Relaxed structures: LiMgFeO3

One point defect at a time was put into LiMgFeO3: Li vacancy; Mg vacancy; Fe vacancy. The perfect cell has 36 atoms. Its lattice was held, and the atoms relaxed.

LiMgFeO3 (C2), spin-polarized, relaxed in r2SCAN+rVV10:
{"group": "C2", "cell": {"a": 5.027, "b": 8.91, "c": 2.953, "beta": 125.96}, "sites": [["Fe", "2a", 0, 0.343, 0], ["Li", "2a", 0, 0.0021, 0], ["Mg", "2a", 0, 0.6685, 0], ["O", "2b", 0, 0.1875, 0.5], ["O", "2b", 0, 0.5023, 0.5], ["O", "2b", 0, 0.8326, 0.5]]}

A neutral Li vacancy in LiMgFeO3 (C2), 36-atom cell, spin-polarized, relaxed in r2SCAN:
35
Lattice="4.4414 2.0377 4.4724 4.4414 2.0377 -4.4724 -0.0013 8.1538 0" pbc="T T T"
O 2.962 2.072 -2.971
O 5.931 6.126 -2.961
O 5.911 10.18 -2.961
O 3.01 6.093 -2.924
O 4.36 8.157 -1.794
O 4.446 4.07 -1.685
Mg 4.464 6.127 -1.492
Mg 4.428 10.181 -1.512
Mg 7.378 10.179 -1.492
O 2.96 2.032 -0.024
Li 3.022 4.07 0.037
Li 5.922 4.076 0.043
Li 8.821 4.082 0.037
O 2.987 6.121 -0.011
O 5.871 6.056 0.023
Li 8.862 8.146 -0.008
Li 2.98 8.16 -0.008
O 5.971 10.25 0.023
O 8.855 10.184 -0.011
Fe 1.48 2.038 1.427
Fe 1.48 6.115 1.422
Fe 4.469 6.167 1.361
Fe 7.398 6.156 1.386
Fe 4.444 10.15 1.386
Fe 7.373 10.139 1.361
O 4.44 4.043 1.501
O 4.39 8.175 1.549
O 3.041 6.111 2.679
O 2.956 2.044 2.788
O 5.874 6.127 2.755
O 5.968 10.179 2.755
Mg 5.922 4.076 2.942
Mg 5.921 8.153 2.933
Mg 2.972 4.087 2.961
O 4.442 4.082 4.448

A neutral Li vacancy in LiMgFeO3 (C2), 36-atom cell, spin-polarized, relaxed in PBEsol:
35
Lattice="4.4431 2.0287 4.4686 4.4431 2.0287 -4.4686 -0.0025 8.12 0" pbc="T T T"
O 2.964 2.094 -2.972
O 5.933 6.113 -2.957
O 5.911 10.123 -2.957
O 3.011 6.044 -2.924
O 4.348 8.121 -1.818
O 4.451 4.053 -1.686
Mg 4.423 2.02 -1.51
Mg 4.463 6.096 -1.486
Mg 7.382 10.14 -1.486
O 2.959 2.022 -0.028
Li 0.006 4.055 -0.008
Li 3.022 4.055 0.046
Li 8.825 4.061 0.046
O 5.868 6.042 0.041
O 3.003 6.097 -0.018
Li 2.953 8.124 -0.008
O 8.842 10.139 -0.018
O 5.976 10.194 0.041
Li 5.924 4.058 0.062
Fe 4.464 6.159 1.347
Fe 7.381 10.077 1.347
Fe 1.481 2.03 1.43
Fe 7.398 6.133 1.377
Fe 4.447 10.104 1.377
O 4.441 3.994 1.497
Fe 1.479 6.09 1.465
O 4.391 8.164 1.545
O 3.054 6.087 2.65
O 5.856 6.102 2.744
O 5.988 10.135 2.744
O 2.953 2.034 2.782
Mg 5.924 4.058 2.935
Mg 5.922 8.118 2.95
Mg 2.982 4.067 2.959
O 4.446 4.066 4.44

A neutral Li vacancy in LiMgFeO3 (C2), 36-atom cell, spin-polarized, relaxed in r2SCAN+rVV10:
35
Lattice="4.4295 2.0337 4.4548 4.4295 2.0337 -4.4548 -0.0013 8.1375 0" pbc="T T T"
O 2.954 2.064 -2.962
O 5.915 6.113 -2.953
O 5.895 10.16 -2.953
O 3.001 6.083 -2.917
O 4.347 8.141 -1.777
O 4.434 4.062 -1.669
Mg 4.452 6.115 -1.486
Mg 4.419 10.159 -1.503
Mg 7.359 10.158 -1.486
O 2.951 2.028 -0.024
Li 3.009 4.062 0.027
Li 5.906 4.068 0.033
Li 8.802 4.074 0.027
O 5.858 6.046 0.021
O 2.977 6.109 -0.011
Li 2.974 8.143 -0.015
Li 8.836 8.13 -0.015
O 5.952 10.227 0.021
O 8.833 10.165 -0.011
Fe 1.476 2.034 1.42
Fe 1.476 6.103 1.416
Fe 7.378 6.144 1.382
Fe 4.457 6.152 1.357
Fe 4.432 10.13 1.382
Fe 7.353 10.121 1.357
O 4.428 4.038 1.493
O 4.38 8.157 1.538
O 3.033 6.099 2.678
O 2.948 2.04 2.786
O 5.861 6.114 2.754
O 5.949 10.159 2.754
Mg 5.906 4.068 2.932
Mg 5.905 8.137 2.922
Mg 2.962 4.08 2.951
O 4.431 4.074 4.431

A neutral Mg vacancy in LiMgFeO3 (C2), 36-atom cell, spin-polarized, relaxed in r2SCAN:
35
Lattice="4.4414 2.0377 4.4724 4.4414 2.0377 -4.4724 -0.0013 8.1538 0" pbc="T T T"
O 5.907 10.159 -2.968
O 4.444 4.086 -1.673
O 4.341 8.149 -1.747
Mg 4.412 2.04 -1.527
Mg 4.394 6.115 -1.51
Li 2.924 8.136 -0.073
O 2.934 2.059 -0.041
O 5.849 6.164 0.019
O 5.993 10.142 0.019
Li 3.074 4.078 0.075
Li 5.922 4.076 0.05
Li 8.77 4.074 0.075
O 3.133 6.101 0.142
O 8.709 10.205 0.142
Li 5.921 8.153 0.178
Fe 1.48 6.115 1.281
Fe 1.48 2.038 1.369
Fe 4.477 6.219 1.429
O 7.494 8.101 1.388
O 4.348 8.205 1.388
Fe 7.365 10.087 1.429
O 4.449 3.971 1.489
O 1.494 4.109 1.505
O 7.394 4.181 1.489
Fe 7.387 6.185 1.452
Fe 4.455 10.12 1.452
O 3.06 6.119 2.726
O 5.78 6.095 2.671
O 6.062 10.211 2.671
O 2.958 2.028 2.799
Mg 2.99 4.074 2.946
Mg 5.922 4.076 2.913
Mg 3.007 8.153 2.962
O 4.468 4.055 4.432
Li 4.477 6.132 4.4

A neutral Mg vacancy in LiMgFeO3 (C2), 36-atom cell, spin-polarized, relaxed in PBEsol:
35
Lattice="4.4431 2.0287 4.4686 4.4431 2.0287 -4.4686 -0.0025 8.12 0" pbc="T T T"
O 5.936 6.125 -2.956
O 5.909 10.112 -2.956
O 4.308 8.111 -1.753
O 4.452 4.068 -1.677
Mg 4.415 2.021 -1.513
Mg 4.397 6.093 -1.503
Li 2.92 8.113 -0.078
O 2.923 2.048 -0.049
O 5.826 6.144 0.028
O 6.019 10.092 0.028
Li 3.062 4.051 0.094
Li 5.924 4.058 0.06
Li 8.785 4.066 0.094
O 3.12 6.074 0.148
O 8.725 10.163 0.148
Li 5.922 8.118 0.157
Fe 1.479 6.09 1.236
Fe 1.481 2.03 1.363
Fe 4.483 6.231 1.417
O 7.501 8.021 1.374
O 4.344 8.215 1.374
Fe 7.362 10.005 1.417
O 4.45 3.891 1.481
O 7.397 4.225 1.481
Fe 7.381 6.156 1.496
Fe 4.464 10.081 1.496
O 5.795 6.084 2.646
O 6.05 10.153 2.646
O 3.094 6.097 2.716
O 2.953 2.019 2.792
Mg 5.924 4.058 2.91
Mg 2.989 4.067 2.956
Mg 3.004 8.114 2.966
O 4.481 4.04 4.42
Li 4.481 6.094 4.391

A neutral Mg vacancy in LiMgFeO3 (C2), 36-atom cell, spin-polarized, relaxed in r2SCAN+rVV10:
35
Lattice="4.4295 2.0337 4.4548 4.4295 2.0337 -4.4548 -0.0013 8.1375 0" pbc="T T T"
O 5.893 10.14 -2.96
O 4.432 4.077 -1.658
O 4.333 8.133 -1.732
Mg 4.403 2.035 -1.519
Mg 4.381 6.103 -1.504
Li 2.916 8.118 -0.074
O 2.929 2.055 -0.039
Li 5.906 4.068 0.042
O 5.836 6.149 0.018
O 5.974 10.124 0.018
Li 3.06 4.072 0.062
Li 8.752 4.063 0.062
O 3.124 6.089 0.14
O 8.687 10.184 0.14
Li 5.905 8.137 0.163
Fe 1.476 6.103 1.274
Fe 1.476 2.034 1.366
Fe 4.466 6.203 1.427
Fe 7.368 6.173 1.444
O 7.471 8.088 1.383
O 4.339 8.185 1.383
Fe 4.442 10.1 1.444
Fe 7.345 10.07 1.427
O 4.437 3.971 1.482
O 1.488 4.1 1.495
O 7.374 4.165 1.482
O 3.047 6.106 2.722
O 5.767 6.085 2.672
O 6.043 10.188 2.672
O 2.95 2.025 2.797
Mg 2.979 4.067 2.936
Mg 5.906 4.068 2.904
Mg 2.999 8.136 2.951
O 4.453 4.047 4.416
Li 4.465 6.121 4.381

A neutral Fe vacancy in LiMgFeO3 (C2), 36-atom cell, spin-polarized, relaxed in r2SCAN:
35
Lattice="4.4414 2.0377 4.4724 4.4414 2.0377 -4.4724 -0.0013 8.1538 0" pbc="T T T"
Li 4.409 2.025 -4.376
O 2.948 6.061 -2.953
O 5.909 10.434 -2.992
O 4.22 8.168 -1.756
O 4.454 4.07 -1.69
Mg 4.488 6.156 -1.571
Mg 4.436 10.166 -1.561
Mg 1.48 6.115 -1.362
O 2.968 2.05 -0.037
Li 0.039 4.085 -0.007
Li 5.922 4.076 0.01
O 3.167 6.105 -0.014
O 5.868 6.169 0.009
Li 2.92 8.146 -0.007
O 5.974 10.137 0.009
O 8.675 10.201 -0.014
Li 2.992 4.089 0.096
Li 5.921 8.153 0.17
Fe 1.48 2.038 1.44
Fe 4.363 6.133 1.372
Fe 7.403 6.127 1.396
Fe 4.439 10.179 1.396
Fe 7.479 10.172 1.372
O 1.492 3.834 1.481
O 4.467 4.012 1.482
O 7.376 4.14 1.482
O 4.452 8.207 1.519
O 3.18 6.1 2.716
O 5.834 6.134 2.716
O 6.008 10.172 2.716
O 2.948 2.044 2.782
Mg 2.964 4.102 2.912
Mg 2.913 8.112 2.901
Mg 5.922 4.076 2.956
O 4.434 4.064 4.435

A neutral Fe vacancy in LiMgFeO3 (C2), 36-atom cell, spin-polarized, relaxed in PBEsol (doubtful):
35
Lattice="4.4431 2.0287 4.4686 4.4431 2.0287 -4.4686 -0.0025 8.12 0" pbc="T T T"
Li 4.457 10.121 -4.329
O 2.94 6.016 -2.942
O 4.199 8.141 -1.755
O 4.532 4.05 -1.731
Mg 4.496 6.131 -1.581
Mg 4.459 10.125 -1.567
Mg 1.479 6.09 -1.362
O 0.038 2.01 0.008
O 2.923 2.049 0.008
Li 0.045 4.079 -0.001
Li 5.924 4.058 -0.009
O 3.179 6.066 -0.018
O 5.87 6.144 0.015
Li 2.913 8.1 -0.001
O 5.975 10.092 0.015
O 8.666 10.171 -0.018
Li 2.945 4.087 0.139
Li 5.922 8.118 0.189
Fe 1.481 2.03 1.391
Fe 4.376 6.104 1.364
Fe 7.421 6.102 1.394
Fe 4.423 10.134 1.394
Fe 7.469 10.132 1.364
O 1.484 3.833 1.457
O 4.47 3.97 1.494
O 7.378 4.146 1.494
O 4.462 8.192 1.526
O 1.475 8.346 1.457
O 2.873 2.038 2.738
O 3.202 6.067 2.713
O 5.844 6.107 2.711
O 6 10.129 2.711
Mg 2.943 4.083 2.902
Mg 2.906 8.077 2.887
Mg 5.924 4.058 2.954

A neutral Fe vacancy in LiMgFeO3 (C2), 36-atom cell, spin-polarized, relaxed in r2SCAN+rVV10:
35
Lattice="4.4295 2.0337 4.4548 4.4295 2.0337 -4.4548 -0.0013 8.1375 0" pbc="T T T"
Li 4.399 2.021 -4.369
O 2.94 6.051 -2.944
O 4.441 4.062 -1.676
O 4.215 8.151 -1.74
Mg 4.476 6.144 -1.565
Mg 4.427 10.144 -1.554
Mg 1.476 6.103 -1.351
O 2.961 2.046 -0.038
Li 0.039 4.077 -0.01
Li 5.906 4.068 0.004
O 3.152 6.093 -0.013
O 5.851 6.155 0.009
Li 2.912 8.129 -0.01
O 5.959 10.118 0.009
O 8.658 10.18 -0.013
Li 2.983 4.081 0.086
Li 5.905 8.137 0.151
Fe 1.476 2.034 1.433
Fe 4.348 6.12 1.369
Fe 7.382 6.115 1.391
Fe 4.428 10.158 1.391
Fe 7.463 10.153 1.369
O 1.487 3.829 1.47
O 4.454 4.007 1.474
O 7.357 4.129 1.474
O 4.441 8.188 1.511
O 1.464 8.377 1.47
O 3.166 6.088 2.715
O 5.819 6.121 2.714
O 5.991 10.152 2.714
O 2.941 2.04 2.779
Mg 2.954 4.095 2.901
Mg 5.906 4.068 2.945
Mg 2.905 8.095 2.89
O 4.421 4.055 4.417
